Relaxed structures: P-4m2 InGaAs2(001) [zincblende (100)] on Pbam PbZrO3(001)

4 cells of InGaAs2(001) on 1 of PbZrO3(001), with [1-10] along [100]; the film is strained by +1.1% and +0.7% in the plane and −0.9% along its normal. The learned potential PET-MAD placed the film on the substrate, for up to three pairs of terminations. DFT then relaxed up to 6 Å on each side of the interface, with the rest of the substrate held and the rest of the film rigid, and the same atoms of each slab alone.

The interface (32 As, 16 Ga, 16 In, 72 O, 24 Pb and 24 Zr atoms), relaxed in r2SCAN+rVV10:
184
Lattice="5.8805 0 0 0 11.8044 0 0 0 60.48" pbc="T T F"
Pb 0.816 1.592 6.953
Pb 3.758 4.315 6.952
Pb 1.85 7.668 7.295
O 4.185 7.847 7.256
O 1.24 9.854 7.256
Pb 4.792 10.034 7.289
O 4.606 2.264 7.419
O 1.671 3.641 7.418
O 0.28 0.316 8.845
O 3.228 5.578 8.851
O 0.258 6.092 9.087
O 3.192 11.617 9.083
Zr 4.489 7.271 9.222
Zr 1.544 10.436 9.221
Zr 4.364 1.495 9.356
Zr 1.427 4.406 9.355
O 2.529 8.52 9.361
O 5.467 9.186 9.36
O 2.973 2.888 9.862
O 0.034 3.013 9.86
Pb 1.242 1.542 11.343
Pb 4.179 4.365 11.343
O 4.12 7.146 11.286
O 1.182 10.557 11.285
O 4.71 1.018 11.365
O 1.774 4.884 11.366
Pb 1.685 7.46 11.354
Pb 4.629 10.252 11.356
O 0.182 2.816 13.127
O 3.122 3.086 13.127
O 2.759 8.718 13.127
O 5.699 8.989 13.127
Zr 4.36 1.469 13.392
Zr 1.42 4.433 13.392
Zr 4.46 7.371 13.392
Zr 1.52 10.335 13.392
O 2.94 0 13.573
O 0 5.902 13.573
O 0 0 13.78
O 2.94 5.902 13.78
Pb 1.189 1.45 15.438
O 4.562 1.858 15.438
O 1.622 4.045 15.438
Pb 4.129 4.452 15.438
Pb 1.752 7.352 15.438
O 4.259 7.76 15.438
O 1.319 9.947 15.438
Pb 4.692 10.354 15.438
O 0 0 17.095
O 2.94 5.902 17.095
O 2.94 0 17.302
O 0 5.902 17.302
Zr 4.36 1.469 17.483
Zr 1.42 4.433 17.483
Zr 4.46 7.371 17.483
Zr 1.52 10.335 17.483
O 0.182 2.816 17.748
O 3.122 3.086 17.748
O 2.759 8.718 17.748
O 5.699 8.989 17.748
O 4.705 1.11 19.534
Pb 1.231 1.52 19.534
Pb 4.172 4.382 19.534
O 1.764 4.792 19.534
O 4.116 7.013 19.534
Pb 1.709 7.422 19.534
Pb 4.649 10.284 19.534
O 1.176 10.694 19.534
O 0.182 2.816 21.32
O 3.122 3.086 21.32
O 2.759 8.718 21.32
O 5.699 8.989 21.32
Zr 4.36 1.469 21.585
Zr 1.42 4.433 21.585
Zr 4.46 7.371 21.585
Zr 1.52 10.335 21.585
O 2.94 0 21.766
O 0 5.902 21.766
O 0 0 21.973
O 2.94 5.902 21.973
Pb 1.189 1.45 23.631
O 4.562 1.858 23.631
O 1.622 4.045 23.631
Pb 4.129 4.452 23.631
Pb 1.752 7.352 23.631
O 4.259 7.76 23.631
O 1.319 9.947 23.631
Pb 4.692 10.354 23.631
O 0 0 25.288
O 2.94 5.902 25.288
O 2.939 0.001 25.379
O 5.879 5.903 25.476
Zr 4.372 1.458 25.666
Zr 1.41 4.428 25.667
Zr 4.469 7.383 25.669
Zr 1.512 10.345 25.667
O 2.816 8.755 25.944
O 0.126 2.844 26.003
O 3.055 3.041 25.952
O 5.751 8.963 26.004
O 4.307 1.091 27.725
Pb 4.217 4.335 27.739
O 1.741 4.811 27.724
O 4.136 6.989 27.723
Pb 1.663 7.475 27.738
O 1.565 10.709 27.727
Pb 1.514 1.569 27.789
Pb 4.391 10.25 27.814
O 0.056 2.911 29.365
O 2.972 2.965 29.409
O 2.916 8.843 29.415
O 5.835 8.872 29.363
Zr 4.485 1.482 29.685
Zr 1.39 4.438 29.68
O 5.869 5.889 29.74
Zr 4.486 7.364 29.68
Zr 1.395 10.322 29.687
O 5.852 11.777 29.769
O 2.924 0.008 30.146
O 2.934 5.902 30.168
Ga 2.945 5.894 32.045
Ga 2.943 11.798 32.029
As 4.557 1.629 32.638
As 1.335 4.25 32.635
As 4.56 7.532 32.635
As 1.339 10.154 32.64
In 0.008 5.892 34.227
In 0.008 11.794 34.228
In 2.947 2.939 34.262
In 2.95 8.844 34.262
As 1.476 1.454 35.83
As 4.418 4.427 35.828
As 1.478 7.357 35.828
As 4.42 10.33 35.83
Ga 0.008 2.941 37.174
Ga 2.948 5.892 37.174
Ga 0.008 8.843 37.174
Ga 2.948 11.794 37.174
As 4.418 1.465 38.524
As 1.478 4.417 38.524
As 4.418 7.368 38.524
As 1.478 10.319 38.524
In 2.948 2.941 40.111
In 0.008 5.892 40.111
In 2.948 8.843 40.111
In 0.008 11.794 40.111
As 1.478 1.465 41.698
As 4.418 4.417 41.698
As 1.478 7.368 41.698
As 4.418 10.319 41.698
Ga 0.008 2.941 43.049
Ga 2.948 5.892 43.049
Ga 0.008 8.843 43.049
Ga 2.948 11.794 43.049
As 4.418 1.465 44.399
As 1.478 4.417 44.399
As 4.418 7.368 44.399
As 1.478 10.319 44.399
In 2.948 2.941 45.986
In 0.008 5.892 45.986
In 2.948 8.843 45.986
In 0.008 11.794 45.986
As 1.478 1.465 47.573
As 4.418 4.417 47.573
As 1.478 7.368 47.573
As 4.418 10.319 47.573
Ga 0.008 2.941 48.923
Ga 2.948 5.892 48.923
Ga 0.008 8.843 48.923
Ga 2.948 11.794 48.923
As 4.415 1.462 50.264
As 1.481 4.423 50.263
As 4.415 7.364 50.264
As 1.481 10.325 50.263
In 2.947 2.939 51.867
In 0.006 5.889 51.867
In 2.947 8.841 51.867
In 0.006 11.791 51.867
As 1.626 1.312 53.541
As 4.264 4.566 53.543
As 1.626 7.214 53.541
As 4.264 10.468 53.543
Ga 0.005 2.939 53.567
Ga 0.005 8.841 53.567

The strained slab of P-4m2 InGaAs2(001) [zincblende (100)] alone (32 As, 16 Ga and 16 In atoms), relaxed in r2SCAN+rVV10:
64
Lattice="5.8805 0 0 0 11.8044 0 0 0 34.56" pbc="T T F"
Ga 2.952 5.888 6.739
Ga 2.952 11.79 6.739
As 4.57 1.609 6.775
As 1.333 4.265 6.775
As 4.57 7.511 6.775
As 1.333 10.168 6.774
In 2.951 2.937 8.463
In 0.011 5.888 8.466
In 2.951 8.839 8.463
In 0.011 11.79 8.466
As 1.48 1.463 10.062
As 4.424 4.408 10.062
As 1.48 7.365 10.062
As 4.424 10.31 10.062
Ga 0.012 2.936 11.405
Ga 2.953 5.887 11.405
Ga 0.012 8.838 11.405
Ga 2.953 11.789 11.405
As 4.423 1.46 12.756
As 1.483 4.411 12.756
As 4.423 7.362 12.756
As 1.483 10.313 12.756
In 2.953 2.936 14.343
In 0.012 5.887 14.343
In 2.953 8.838 14.343
In 0.012 11.789 14.343
As 1.483 1.46 15.93
As 4.423 4.411 15.93
As 1.483 7.362 15.93
As 4.423 10.313 15.93
Ga 0.012 2.936 17.28
Ga 2.953 5.887 17.28
Ga 0.012 8.838 17.28
Ga 2.953 11.789 17.28
As 4.423 1.46 18.63
As 1.483 4.411 18.63
As 4.423 7.362 18.63
As 1.483 10.313 18.63
In 2.953 2.936 20.217
In 0.012 5.887 20.217
In 2.953 8.838 20.217
In 0.012 11.789 20.217
As 1.483 1.46 21.804
As 4.423 4.411 21.804
As 1.483 7.362 21.804
As 4.423 10.313 21.804
Ga 0.012 2.936 23.154
Ga 2.953 5.887 23.154
Ga 0.012 8.838 23.154
Ga 2.953 11.789 23.154
As 4.42 1.457 24.495
As 1.485 4.417 24.494
As 4.42 7.359 24.495
As 1.485 10.319 24.494
In 2.951 2.934 26.099
In 0.01 5.884 26.098
In 2.951 8.836 26.099
In 0.01 11.786 26.098
As 1.631 1.307 27.772
Ga 0.01 2.934 27.798
As 4.269 4.561 27.774
As 1.631 7.209 27.772
Ga 0.01 8.836 27.798
As 4.269 10.463 27.774

The interface (32 As, 16 Ga, 16 In, 72 O, 24 Pb and 24 Zr atoms), relaxed in r2SCAN+rVV10:
184
Lattice="5.8805 0 0 0 11.8044 0 0 0 60.48" pbc="T T F"
Pb 0.816 1.592 7.01
Pb 3.758 4.315 7.009
O 4.185 7.847 7.313
O 1.24 9.854 7.313
Pb 4.792 10.034 7.346
Pb 1.85 7.668 7.352
O 4.606 2.264 7.476
O 1.671 3.641 7.475
O 0.28 0.316 8.902
O 3.228 5.578 8.908
O 0.258 6.092 9.144
O 3.192 11.617 9.14
Zr 4.489 7.271 9.279
Zr 1.544 10.436 9.278
Zr 4.364 1.495 9.413
Zr 1.427 4.406 9.412
O 2.529 8.52 9.418
O 5.467 9.186 9.417
O 2.973 2.888 9.919
O 0.034 3.013 9.917
O 4.12 7.146 11.342
O 1.182 10.557 11.341
O 4.71 1.018 11.422
Pb 1.242 1.542 11.4
Pb 4.179 4.365 11.4
O 1.774 4.884 11.423
Pb 1.685 7.46 11.411
Pb 4.629 10.252 11.413
O 0.182 2.816 13.184
O 3.122 3.086 13.184
O 2.759 8.718 13.184
O 5.699 8.989 13.184
Zr 4.36 1.469 13.449
Zr 1.42 4.433 13.449
Zr 4.46 7.371 13.449
Zr 1.52 10.335 13.449
O 2.94 0 13.63
O 0 5.902 13.63
O 0 0 13.837
O 2.94 5.902 13.837
Pb 1.189 1.45 15.494
O 4.562 1.858 15.494
O 1.622 4.045 15.494
Pb 4.129 4.452 15.494
Pb 1.752 7.352 15.494
O 4.259 7.76 15.494
O 1.319 9.947 15.494
Pb 4.692 10.354 15.494
O 0 0 17.152
O 2.94 5.902 17.152
O 2.94 0 17.359
O 0 5.902 17.359
Zr 4.36 1.469 17.54
Zr 1.42 4.433 17.54
Zr 4.46 7.371 17.54
Zr 1.52 10.335 17.54
O 0.182 2.816 17.805
O 3.122 3.086 17.805
O 2.759 8.718 17.805
O 5.699 8.989 17.805
O 4.705 1.11 19.591
Pb 1.231 1.52 19.591
Pb 4.172 4.382 19.591
O 1.764 4.792 19.591
O 4.116 7.013 19.591
Pb 1.709 7.422 19.591
Pb 4.649 10.284 19.591
O 1.176 10.694 19.591
O 0.182 2.816 21.377
O 3.122 3.086 21.377
O 2.759 8.718 21.377
O 5.699 8.989 21.377
Zr 4.36 1.469 21.642
Zr 1.42 4.433 21.642
Zr 4.46 7.371 21.642
Zr 1.52 10.335 21.642
O 2.94 0 21.823
O 0 5.902 21.823
O 0 0 22.03
O 2.94 5.902 22.03
Pb 1.189 1.45 23.687
O 4.562 1.858 23.687
O 1.622 4.045 23.687
Pb 4.129 4.452 23.687
Pb 1.752 7.352 23.687
O 4.259 7.76 23.687
O 1.319 9.947 23.687
Pb 4.692 10.354 23.687
O 0 0 25.345
O 2.94 5.902 25.345
O 2.942 -0.001 25.497
O 0.001 5.903 25.517
Zr 4.37 1.466 25.725
Zr 1.415 4.434 25.724
Zr 4.465 7.371 25.724
Zr 1.516 10.341 25.723
O 0.153 2.833 26.045
O 3.076 3.051 26.025
O 2.799 8.749 26.018
O 5.724 8.974 26.041
O 4.51 1.102 27.784
Pb 1.403 1.579 27.841
O 1.712 4.792 27.786
O 4.165 7.017 27.786
Pb 1.675 7.483 27.845
Pb 4.504 10.236 27.833
O 1.359 10.694 27.783
Pb 4.206 4.323 27.851
O 0.071 2.912 29.432
O 5.808 8.891 29.436
O 2.997 2.974 29.503
O 2.876 8.821 29.515
Zr 4.482 1.457 29.749
Zr 1.4 4.448 29.745
Zr 4.476 7.363 29.744
Zr 1.404 10.343 29.751
O 5.878 5.901 29.877
O 5.879 11.802 30.002
O 2.939 0 30.088
O 2.941 5.898 30.14
In 2.946 11.799 32.233
In 2.949 5.893 32.268
As 4.664 1.749 32.8
As 1.218 4.142 32.799
As 4.674 7.651 32.799
As 1.228 10.044 32.8
Ga 2.943 2.941 34.211
Ga 0.006 5.896 34.188
Ga 2.949 8.85 34.212
Ga 0.006 11.798 34.181
As 1.483 1.451 35.567
As 4.405 4.436 35.567
As 1.487 7.355 35.567
As 4.41 10.341 35.567
In 0.006 2.945 37.145
In 2.946 5.896 37.145
In 0.006 8.847 37.145
In 2.946 11.798 37.145
As 4.417 1.469 38.732
As 1.476 4.42 38.732
As 4.417 7.371 38.732
As 1.476 10.322 38.732
Ga 2.946 2.945 40.082
Ga 0.006 5.896 40.082
Ga 2.946 8.847 40.082
Ga 0.006 11.798 40.082
As 1.476 1.469 41.432
As 4.417 4.42 41.432
As 1.476 7.371 41.432
As 4.417 10.322 41.432
In 0.006 2.945 43.019
In 2.946 5.896 43.019
In 0.006 8.847 43.019
In 2.946 11.798 43.019
As 4.417 1.469 44.606
As 1.476 4.42 44.606
As 4.417 7.371 44.606
As 1.476 10.322 44.606
Ga 2.946 2.945 45.957
Ga 0.006 5.896 45.957
Ga 2.946 8.847 45.957
Ga 0.006 11.798 45.957
As 1.476 1.469 47.307
As 4.417 4.42 47.307
As 1.476 7.371 47.307
As 4.417 10.322 47.307
In 0.006 2.945 48.894
In 2.946 5.896 48.894
In 0.006 8.847 48.894
In 2.946 11.798 48.894
As 4.428 1.477 50.476
As 1.47 4.41 50.473
As 4.428 7.38 50.476
As 1.47 10.312 50.473
Ga 2.946 2.944 51.861
Ga 0.006 5.889 51.859
Ga 2.946 8.846 51.861
Ga 0.006 11.792 51.859
As 1.751 1.194 53.298
As 4.141 4.696 53.299
As 1.751 7.096 53.298
As 4.141 10.598 53.299
In 5.877 2.936 53.527
In 5.877 8.838 53.527

The strained slab of P-4m2 InGaAs2(001) [zincblende (100)] alone (32 As, 16 Ga and 16 In atoms), relaxed in r2SCAN+rVV10:
64
Lattice="5.8805 0 0 0 11.8044 0 0 0 34.56" pbc="T T F"
In 2.952 5.893 6.703
In 2.951 11.795 6.702
As 4.691 1.733 7.003
As 1.213 4.149 7.004
As 4.691 7.635 7.005
As 1.212 10.052 7.004
Ga 2.952 2.941 8.447
Ga 0.011 5.892 8.449
Ga 2.951 8.844 8.447
Ga 0.011 11.795 8.448
As 1.487 1.459 9.826
As 4.415 4.422 9.827
As 1.488 7.362 9.827
As 4.415 10.324 9.827
In 0.01 2.939 11.408
In 2.95 5.89 11.408
In 0.01 8.841 11.408
In 2.95 11.792 11.408
As 4.42 1.464 12.995
As 1.48 4.415 12.995
As 4.42 7.366 12.995
As 1.48 10.317 12.995
Ga 2.95 2.939 14.345
Ga 0.01 5.89 14.345
Ga 2.95 8.841 14.345
Ga 0.01 11.792 14.345
As 1.48 1.464 15.696
As 4.42 4.415 15.696
As 1.48 7.366 15.696
As 4.42 10.317 15.696
In 0.01 2.939 17.283
In 2.95 5.89 17.283
In 0.01 8.841 17.283
In 2.95 11.792 17.283
As 4.42 1.464 18.87
As 1.48 4.415 18.87
As 4.42 7.366 18.87
As 1.48 10.317 18.87
Ga 2.95 2.939 20.22
Ga 0.01 5.89 20.22
Ga 2.95 8.841 20.22
Ga 0.01 11.792 20.22
As 1.48 1.464 21.57
As 4.42 4.415 21.57
As 1.48 7.366 21.57
As 4.42 10.317 21.57
In 0.01 2.939 23.157
In 2.95 5.89 23.157
In 0.01 8.841 23.157
In 2.95 11.792 23.157
As 4.431 1.472 24.739
As 1.473 4.405 24.736
As 4.431 7.374 24.739
As 1.473 10.307 24.736
Ga 2.95 2.939 26.124
Ga 0.009 5.884 26.122
Ga 2.95 8.841 26.124
Ga 0.009 11.786 26.122
As 1.755 1.189 27.561
As 4.145 4.69 27.562
As 1.755 7.091 27.561
As 4.145 10.593 27.562
In 0 2.93 27.791
In 0 8.832 27.791
